Relaxed point defects in AsLiZn10S16Cs8 (P1)

Each is one defect in a periodic cell, named by the atoms that it adds and removes. Nearby atoms may have rearranged, and its site needn't be the most stable one. Unless it was free, the lattice is the bulk crystal's, which may come from another functional.

Na in place of one Zn atom (As2Cs16Li2NaS32Zn19, charge -1), relaxed in r2SCAN:
72
Lattice="0.0695 11.3699 0.0188 11.8886 0.0108 -0.0308 5.6864 -0.0016 -14.0437" pbc="T T T"
Zn 11.629 3.125 -13.984
Zn 8.794 5.518 -13.992
Zn 11.664 8.24 -13.997
Zn 8.706 8.706 -13.93
Zn 11.821 11.371 -13.896
S 16.371 1.86 -12.878
S 15.964 7.09 -12.863
S 13.306 4.228 -12.747
S 10.072 7.123 -12.698
S 7.071 9.813 -12.741
S 13.086 9.75 -12.733
S 10.72 1.499 -12.482
S 7.552 4.067 -12.548
Cs 16.076 9.963 -10.764
Cs 10.23 10.054 -10.661
Cs 7.187 6.999 -10.636
Cs 13.142 7.034 -10.57
Cs 7.361 1.334 -10.501
Cs 13.405 1.411 -10.5
Cs 10.388 4.246 -10.45
Cs 4.376 4.381 -10.485
S 6.917 9.763 -8.515
S 4.457 1.503 -8.377
S 7.469 4.105 -8.368
S 13.412 4.175 -8.298
S 4.114 7.209 -8.34
S 13.137 9.899 -8.339
S 10.488 1.455 -8.24
S 10.002 7.586 -8.152
Zn 5.84 3.08 -7.118
Zn 5.686 8.285 -7.053
Zn 5.787 11.37 -7.066
Zn 2.876 2.574 -7.021
Zn 8.818 2.646 -7.044
Zn 11.784 3.089 -6.962
Li 8.787 5.657 -7.041
Zn 14.746 5.691 -7.047
Zn 14.747 8.851 -7.045
As 8.709 9.046 -6.956
Zn 11.857 0.028 -6.931
Zn 11.878 8.417 -6.915
S 7.12 1.436 -5.838
S 4.22 4.167 -5.79
S 7.49 7.427 -5.817
S 13.196 1.545 -5.705
S 10.143 4.132 -5.741
S 13.513 7.224 -5.743
S 4.514 9.887 -5.725
S 10.885 9.901 -5.416
Cs 7.159 4.304 -3.655
Cs 10.157 1.389 -3.569
Cs 13.244 4.394 -3.593
Cs 4.35 1.421 -3.524
Cs 10.452 7.035 -3.496
Cs 4.496 7.092 -3.377
Cs 7.514 10.063 -3.356
Cs 1.638 10.021 -3.239
S 9.811 4.209 -1.646
S 0.982 1.724 -1.424
S 7.246 1.484 -1.276
S 4.436 4.207 -1.324
S 7.517 7.221 -1.347
S 10.568 9.759 -1.323
S 1.741 7.101 -1.169
S 4.655 9.909 -1.12
Zn 8.848 2.715 -0.119
As 0.099 3.321 -0.054
Zn 8.837 5.681 -0.122
Zn 8.966 8.701 -0.079
Li 11.863 11.366 -0.067
Na 3.112 2.156 -0.011
Zn 11.934 8.308 -0.026

Na in place of one Zn atom (As2Cs16Li2NaS32Zn19, charge +1), loosely relaxed in r2SCAN:
72
Lattice="0.0695 11.3699 0.0188 11.8886 0.0108 -0.0308 5.6864 -0.0016 -14.0437" pbc="T T T"
Zn 14.352 2.605 -14.002
Zn 11.554 3.157 -13.983
Zn 11.717 8.225 -14.011
Zn 8.734 8.798 -13.966
Zn 11.719 0.027 -13.931
Zn 14.543 5.786 -13.864
S 16.219 1.677 -12.864
S 6.985 4.113 -12.875
S 13.086 9.777 -12.765
S 13.29 4.218 -12.71
S 10.065 7.134 -12.716
S 16.007 7.179 -12.739
S 7.093 9.829 -12.742
S 10.656 1.547 -12.518
Cs 7.179 7.017 -10.603
Cs 16.073 9.983 -10.635
Cs 10.234 10.064 -10.628
Cs 7.393 1.328 -10.434
Cs 10.415 4.291 -10.352
Cs 4.314 4.375 -10.363
Cs 13.141 7.111 -10.444
Cs 13.319 1.386 -10.35
S 6.952 9.778 -8.531
S 4.475 1.521 -8.365
S 7.501 4.125 -8.398
S 4.147 7.213 -8.326
S 13.155 9.913 -8.303
S 10.507 1.471 -8.194
S 13.412 4.195 -8.247
S 10.039 7.574 -8.166
Zn 5.758 0.01 -7.098
Zn 5.875 3.099 -7.132
Zn 5.731 8.305 -7.07
Zn 2.897 2.591 -7.001
Zn 8.829 2.674 -7.039
Zn 2.896 5.696 -7.003
Li 8.807 5.678 -7.039
Zn 14.78 8.854 -7.034
As 8.753 9.051 -6.97
Zn 11.879 0.027 -6.896
Zn 11.801 3.099 -6.905
Zn 11.896 8.406 -6.913
S 7.149 1.456 -5.849
S 4.276 4.186 -5.791
S 7.529 7.441 -5.826
S 13.216 1.555 -5.672
S 10.144 4.149 -5.697
S 13.543 7.236 -5.738
S 4.555 9.902 -5.742
S 10.888 9.88 -5.412
Cs 10.109 1.346 -3.688
Cs 13.355 4.412 -3.655
Cs 4.414 1.39 -3.629
Cs 7.266 4.314 -3.644
Cs 10.53 7.03 -3.555
Cs 4.561 7.137 -3.546
Cs 1.687 10.017 -3.356
Cs 7.545 10.006 -3.373
S 0.86 1.689 -1.452
S 4.387 4.195 -1.363
S 10.588 9.716 -1.378
S 7.224 1.552 -1.326
S 7.63 7.113 -1.285
S 1.752 7.192 -1.254
S 10.275 4.157 -1.24
S 4.725 9.895 -1.152
Zn 3.284 5.798 -0.236
As 11.779 3.016 -0.07
Zn 9.01 8.745 -0.054
Li 11.84 11.215 -0.076
Na 3.017 2.228 -0.029
Zn 0.072 8.32 0.005

Na in place of one Zn atom (As2Cs16Li2NaS32Zn19, atomic moments summing to 0.6 μB), loosely relaxed in r2SCAN:
72
Lattice="0.0695 11.3699 0.0188 11.8886 0.0108 -0.0308 5.6864 -0.0016 -14.0437" pbc="T T T"
Zn 14.435 2.63 -14.05
Zn 11.578 3.148 -13.993
Zn 14.551 5.728 -14.008
Zn 11.684 8.221 -14.008
Zn 11.726 0.015 -13.923
Zn 8.721 8.736 -13.946
S 16.289 1.757 -12.835
S 15.987 7.14 -12.801
S 7.079 9.831 -12.759
S 13.083 9.762 -12.758
S 7.37 4.147 -12.667
S 13.297 4.22 -12.732
S 10.061 7.114 -12.726
S 10.681 1.53 -12.506
Cs 16.074 9.974 -10.695
Cs 7.189 7.028 -10.61
Cs 10.224 10.052 -10.646
Cs 7.382 1.357 -10.475
Cs 13.141 7.081 -10.498
Cs 13.358 1.402 -10.39
Cs 10.363 4.276 -10.423
Cs 4.376 4.376 -10.43
S 6.933 9.784 -8.527
S 4.479 1.521 -8.362
S 7.496 4.125 -8.38
S 13.42 4.2 -8.26
S 4.142 7.216 -8.328
S 13.156 9.905 -8.316
S 10.507 1.47 -8.205
S 10.036 7.574 -8.168
Zn 5.751 0.008 -7.087
Zn 5.873 3.098 -7.121
Zn 5.724 8.303 -7.062
Zn 2.894 2.591 -7.012
Zn 8.827 2.667 -7.039
Zn 2.895 5.698 -7.003
Li 8.812 5.672 -7.035
Zn 14.777 8.857 -7.033
As 8.754 9.057 -6.972
Zn 11.883 0.029 -6.913
Zn 11.8 3.101 -6.925
Zn 11.898 8.405 -6.918
S 7.146 1.453 -5.835
S 4.264 4.182 -5.79
S 7.532 7.448 -5.825
S 13.214 1.556 -5.683
S 10.15 4.14 -5.706
S 13.54 7.239 -5.737
S 4.548 9.895 -5.728
S 10.899 9.887 -5.416
Cs 4.401 1.406 -3.592
Cs 10.127 1.362 -3.648
Cs 7.259 4.309 -3.616
Cs 13.333 4.408 -3.637
Cs 10.516 7.035 -3.523
Cs 4.525 7.123 -3.442
Cs 7.522 10.024 -3.368
Cs 1.667 10.021 -3.29
S 0.873 1.737 -1.438
S 10.075 4.165 -1.406
S 10.572 9.741 -1.363
S 7.24 1.515 -1.302
S 4.406 4.216 -1.347
S 7.587 7.155 -1.317
S 1.742 7.157 -1.228
S 4.689 9.904 -1.142
As 11.844 3.198 -0.073
Zn 8.988 8.726 -0.068
Li 11.827 11.301 -0.069
Na 3.054 2.184 -0.04
Zn 3.081 5.586 -0.027
Zn 0.062 8.314 -0.008
